Relaxed structures: Fd-3m Ca2Ta2O7(110) on Fd-3m La2Zr2O7(110)

1 cell of Ca2Ta2O7(110) on 1 of La2Zr2O7(110), with [1-10] along [1-10]; the film is strained by +3.6% and +3.6% in the plane and −1.7% along its normal. The learned potential PET-MAD placed the film on the substrate, for up to three pairs of terminations. DFT then relaxed up to 6 Å on each side of the interface, with the rest of the substrate held and the rest of the film rigid, and the same atoms of each slab alone.

The interface (20 Ca, 20 La, 140 O, 20 Ta and 20 Zr atoms), relaxed in r2SCAN+rVV10:
220
Lattice="7.6252 0 0 0 10.7837 0 0 0 51.2" pbc="T T F"
O 1.7 8.136 6.686
O 5.925 8.134 6.691
La 3.809 9.623 6.914
Zr 0 9.255 7.011
O 1.493 0.008 7.238
O 6.132 0.007 7.237
O 3.814 0.68 8.559
La 1.927 6.744 8.691
La 5.697 6.744 8.686
O 3.81 8.34 8.725
O 0 2.134 8.78
O 3.813 5.228 8.769
O 0 5.549 8.838
O 0.003 8.571 8.845
Zr 1.81 1.202 8.855
Zr 5.815 1.199 8.854
O 2.254 2.711 10.231
O 5.368 2.712 10.227
O 1.597 10.747 10.377
O 6.027 10.748 10.379
Zr 3.811 4.118 10.537
La 7.624 4.053 10.532
La 3.812 9.314 10.767
Zr 0 9.361 10.758
O 2.242 5.39 11.041
O 5.381 5.387 11.046
O 1.597 8.108 11.019
O 6.028 8.105 11.015
O 3.813 0 12.577
La 1.906 1.348 12.577
La 5.719 1.348 12.577
O 0 2.696 12.577
O 3.813 3.158 12.577
O 0 5.854 12.577
Zr 1.906 6.74 12.577
Zr 5.719 6.74 12.577
O 3.813 7.626 12.577
O 0 10.322 12.577
O 2.233 5.392 14.156
O 5.392 5.392 14.156
O 1.579 8.088 14.156
O 6.046 8.088 14.156
La 0 4.044 14.483
Zr 3.813 4.044 14.483
Zr 0 9.436 14.483
La 3.813 9.436 14.483
O 1.579 0 14.81
O 6.046 0 14.81
O 2.233 2.696 14.81
O 5.392 2.696 14.81
O 3.813 0.462 16.389
Zr 1.906 1.348 16.389
Zr 5.719 1.348 16.389
O 0 2.234 16.389
O 3.813 4.93 16.389
O 0 5.392 16.389
La 1.906 6.74 16.389
La 5.719 6.74 16.389
O 3.813 8.088 16.389
O 0 8.55 16.389
O 1.579 0 17.969
O 6.046 0 17.969
O 2.233 2.696 17.969
O 5.392 2.696 17.969
La 0 4.044 18.296
Zr 3.813 4.044 18.296
Zr 0 9.436 18.296
La 3.813 9.436 18.296
O 2.233 5.392 18.622
O 5.392 5.392 18.622
O 1.579 8.088 18.622
O 6.046 8.088 18.622
O 3.813 0 20.202
La 1.906 1.348 20.202
La 5.719 1.348 20.202
O 0 2.696 20.202
O 3.813 3.158 20.202
O 0 5.854 20.202
Zr 1.906 6.74 20.202
Zr 5.719 6.74 20.202
O 3.813 7.626 20.202
O 0 10.322 20.202
O 2.254 5.406 21.794
O 5.371 5.405 21.794
O 1.572 8.09 21.773
O 6.053 8.091 21.773
Zr 3.812 4.036 22.068
Zr 0 9.432 22.082
La 3.814 9.416 22.127
La 7.624 4.04 22.164
O 1.579 0.004 22.419
O 6.048 0.006 22.416
O 2.226 2.704 22.399
O 5.402 2.705 22.4
O 3.816 0.487 23.993
Zr 1.905 1.35 23.973
Zr 5.728 1.352 23.971
O 0.004 2.203 24.016
O 3.815 4.914 24.042
La 1.887 6.732 24.024
La 5.732 6.728 24.026
O 3.812 8.085 24.035
O 0 8.518 23.999
O 0 5.356 24.084
O 2.373 2.828 25.433
O 5.257 2.823 25.438
O 1.557 0.001 25.521
O 6.074 0.001 25.516
Ta 3.82 4.032 25.804
Zr 0.001 9.485 25.827
Ca 0.047 3.857 25.898
La 3.818 9.61 25.982
O 2.365 5.462 26.282
O 5.248 5.467 26.285
O 6.055 8.046 26.257
O 1.575 8.051 26.253
O 0.012 2.688 27.744
O 3.819 3.406 27.676
O 0.004 6.088 27.712
Ta 5.8 6.723 27.699
Ta 2 6.779 27.699
O 0.002 10.264 27.748
O 3.822 0.093 27.786
Ca 1.831 1.35 27.791
Ca 5.784 1.398 27.774
O 3.812 7.487 27.767
O 2.369 5.397 29.093
O 5.24 5.413 29.089
O 1.406 8.115 29.073
O 6.185 8.139 29.078
Ca 0.098 4.119 29.529
Ta 3.824 4.056 29.488
Ta 0.013 9.456 29.474
Ca 3.953 9.472 29.636
O 1.437 0.039 29.947
O 6.168 0.031 29.944
O 2.383 2.707 29.918
O 5.233 2.701 29.919
O 3.816 0.661 31.332
Ta 2.003 1.337 31.324
Ta 5.822 1.407 31.323
O 0.004 2.083 31.32
O 3.818 4.783 31.316
O 0.011 5.46 31.326
Ca 5.722 6.746 31.335
Ca 1.903 6.782 31.329
O 3.824 8.071 31.34
O 0.002 8.759 31.32
O 1.435 0.03 32.703
O 6.197 0.029 32.7
O 2.383 2.729 32.702
O 5.247 2.729 32.7
Ca 0.005 4.078 33.126
Ta 3.814 4.072 33.125
Ta 0.003 9.47 33.125
Ca 3.815 9.461 33.127
O 2.385 5.422 33.546
O 5.247 5.421 33.545
O 1.434 8.12 33.546
O 6.197 8.118 33.546
O 3.817 0.057 34.934
Ca 1.913 1.379 34.936
Ca 5.72 1.381 34.931
O 0.005 2.7 34.934
O 3.818 3.343 34.934
O 0.003 6.072 34.935
Ta 1.909 6.771 34.931
Ta 5.722 6.769 34.931
O 3.816 7.469 34.93
O 0 10.197 34.933
O 2.384 5.421 36.318
O 5.247 5.421 36.321
O 1.434 8.121 36.318
O 6.196 8.12 36.319
Ca 0.002 4.069 36.745
Ta 3.815 4.078 36.743
Ta 0.002 9.464 36.742
Ca 3.818 9.469 36.744
O 1.435 0.03 37.162
O 6.197 0.03 37.164
O 2.385 2.726 37.163
O 5.247 2.728 37.164
Ta 1.91 1.377 38.549
Ta 5.722 1.38 38.549
O 0.003 2.077 38.548
Ca 1.907 6.773 38.549
O 3.815 0.681 38.553
O 3.812 4.806 38.55
O 0.004 5.449 38.551
Ca 5.725 6.771 38.553
O 3.817 8.092 38.552
O 0.005 8.735 38.552
O 1.454 0.095 39.93
O 6.175 0.098 39.931
O 2.359 2.76 39.959
O 5.269 2.759 39.955
Ta 3.814 3.949 40.282
Ca 0.003 4.018 40.262
Ca 3.817 9.526 40.458
Ta 0.002 9.611 40.58
O 2.3 5.393 40.669
O 5.33 5.397 40.667
O 1.416 8.275 41.031
O 6.206 8.277 41.028
O 3.815 0.414 41.915
O 3.813 7.427 41.877
Ta 1.986 6.667 41.994
Ta 5.65 6.666 41.994
Ca 1.857 1.354 42.141
Ca 5.768 1.363 42.137
O 0.007 2.84 42.167
O 3.825 3.569 42.166
O 0.001 6.2 42.229
O 0.001 10.534 42.159
O 2.42 5.855 43.612
O 5.197 5.862 43.612
Ca 0.021 4.148 43.856
Ta 3.823 4.226 43.943
O 2.315 3.362 44.515
O 5.324 3.364 44.529

The strained slab of Fd-3m Ca2Ta2O7(110) alone (20 Ca, 70 O and 20 Ta atoms), relaxed in r2SCAN+rVV10:
110
Lattice="7.6252 0 0 0 10.7837 0 0 0 33.6" pbc="T T F"
O 5.136 3.406 7.117
O 2.178 3.244 7.551
Ta 3.699 4.207 7.892
Ca 7.33 4.191 7.978
O 2.476 5.886 8.158
O 5.274 5.75 8.278
Ca 1.839 1.499 9.548
O 0.025 6.194 9.591
O 7.618 10.601 9.599
O 7.478 2.905 9.663
O 3.917 3.553 9.652
Ca 5.693 1.383 9.755
Ta 1.962 6.664 9.79
O 3.733 0.441 9.873
Ta 5.629 6.66 9.861
O 3.83 7.416 9.933
O 1.437 8.313 10.707
O 6.244 8.297 10.751
O 2.298 5.394 11.098
Ta 0.011 9.654 11.15
O 5.344 5.411 11.198
Ca 3.748 9.529 11.275
Ta 3.811 3.933 11.538
Ca 0.014 4.072 11.565
O 6.166 0.104 11.843
O 2.353 2.748 11.843
O 1.454 0.083 11.87
O 5.235 2.734 11.886
O 3.782 4.818 13.244
O 3.817 8.129 13.221
O 0 8.853 13.2
O 3.818 0.71 13.289
Ta 1.99 1.294 13.265
Ta 5.824 1.355 13.277
O 7.624 2.103 13.262
O 0.018 5.521 13.297
Ca 1.901 6.855 13.348
Ca 5.786 6.907 13.331
O 1.436 0.025 14.622
O 6.199 0.025 14.619
O 2.385 2.724 14.62
O 5.248 2.725 14.619
Ca 0.007 4.073 15.045
Ta 3.816 4.068 15.043
Ta 0.004 9.465 15.044
Ca 3.816 9.457 15.046
O 2.386 5.418 15.465
O 5.249 5.417 15.464
O 1.435 8.115 15.465
O 6.199 8.114 15.465
O 3.817 7.464 16.849
O 3.818 0.052 16.853
Ca 1.914 1.375 16.854
Ca 5.721 1.377 16.85
O 0.006 2.696 16.853
O 3.819 3.338 16.853
O 0.004 6.068 16.854
Ta 1.911 6.767 16.85
Ta 5.724 6.765 16.85
O 0.001 10.193 16.852
O 2.386 5.417 18.237
O 5.249 5.417 18.24
O 1.435 8.117 18.236
O 6.198 8.116 18.238
Ca 0.003 4.065 18.664
Ta 3.817 4.073 18.661
Ta 0.003 9.46 18.661
Ca 3.82 9.465 18.663
O 1.436 0.025 19.081
O 6.199 0.026 19.082
O 2.386 2.722 19.082
O 5.248 2.723 19.083
O 3.817 0.676 20.472
Ta 1.911 1.373 20.468
Ta 5.723 1.375 20.468
O 0.005 2.072 20.467
O 3.814 4.801 20.469
O 0.005 5.444 20.47
Ca 1.908 6.768 20.468
Ca 5.727 6.767 20.472
O 3.819 8.087 20.471
O 0.007 8.73 20.47
O 1.456 0.09 21.849
O 6.177 0.093 21.85
O 2.361 2.756 21.878
O 5.271 2.755 21.874
Ta 3.816 3.945 22.201
Ca 0.004 4.013 22.181
Ca 3.818 9.521 22.377
Ta 0.004 9.607 22.498
O 2.301 5.389 22.588
O 5.331 5.393 22.586
O 1.417 8.271 22.95
O 6.207 8.273 22.947
O 3.816 0.41 23.834
O 3.814 7.422 23.796
Ta 1.988 6.662 23.913
Ta 5.652 6.662 23.913
Ca 1.859 1.35 24.06
Ca 5.77 1.359 24.055
O 0.008 2.836 24.086
O 3.827 3.565 24.084
O 0.002 6.195 24.148
O 0.002 10.529 24.078
O 2.421 5.85 25.531
O 5.198 5.857 25.531
Ca 0.022 4.144 25.775
Ta 3.825 4.222 25.861
O 2.317 3.357 26.434
O 5.326 3.36 26.448
